Relaxed point defects in ErIrP (Pnma)

Each is one defect in a periodic cell, named by the atoms that it adds and removes. Nearby atoms may have rearranged, and its site needn't be the most stable one. Unless it was free, the lattice is the bulk crystal's, which may come from another functional.

One interstitial H atom (Er16HIr16P16), relaxed in r2SCAN with the lattice free:
49
Lattice="6.6446 0 7.4818 6.6416 0 -7.4792 -6.6431 8.0394 -0.0013" pbc="T T T"
P 4.793 3.017 -6.627
Er 6.787 0.99 -6.16
Er 3.426 5.024 -5.142
P 1.478 7.031 -4.633
Ir 5.637 2.996 -4.245
Ir -1.045 7.025 -4.207
Ir 7.652 1 -3.308
Ir 1.014 5.024 -3.275
P 5.155 5.024 -3.011
P 5.145 1.004 -2.872
P -1.469 5.024 -2.866
Er 3.183 3.03 -2.414
Er -3.474 7.033 -2.418
Er 3.183 7.019 -2.414
Er -0.139 3.009 -1.373
Er 6.492 2.996 -1.379
Er -0.139 7.039 -1.373
P 1.841 1.009 -0.922
P 8.484 1.001 -0.921
P 1.851 5.024 -0.879
H 6.061 5.024 -0.627
Ir 4.322 0.991 -0.481
Ir 10.965 1.018 -0.479
Ir -2.305 5.024 -0.496
Ir 4.391 5.024 -0.526
Ir 2.309 3.002 0.447
Ir 8.926 3.03 0.421
Ir -4.36 7.019 0.418
Ir 2.309 7.047 0.447
P 4.787 2.964 0.9
P -1.849 7.032 0.852
P 4.787 7.085 0.9
Er 6.789 1.019 1.321
Er 0.13 5.024 1.333
Er 6.767 5.024 1.366
Er 3.453 0.983 2.378
Er 10.096 1.026 2.38
Er 3.456 5.024 2.355
P 1.467 3.01 2.824
P 8.122 3.017 2.849
P 1.467 7.039 2.824
Ir -1.004 7.053 3.234
Ir 5.599 3.024 3.275
Ir 7.653 1.009 4.172
Ir 1.047 5.024 4.18
P 5.146 1.005 4.609
Er 3.171 3.016 5.064
Er -0.149 7.052 6.1
P 1.834 5.024 6.577
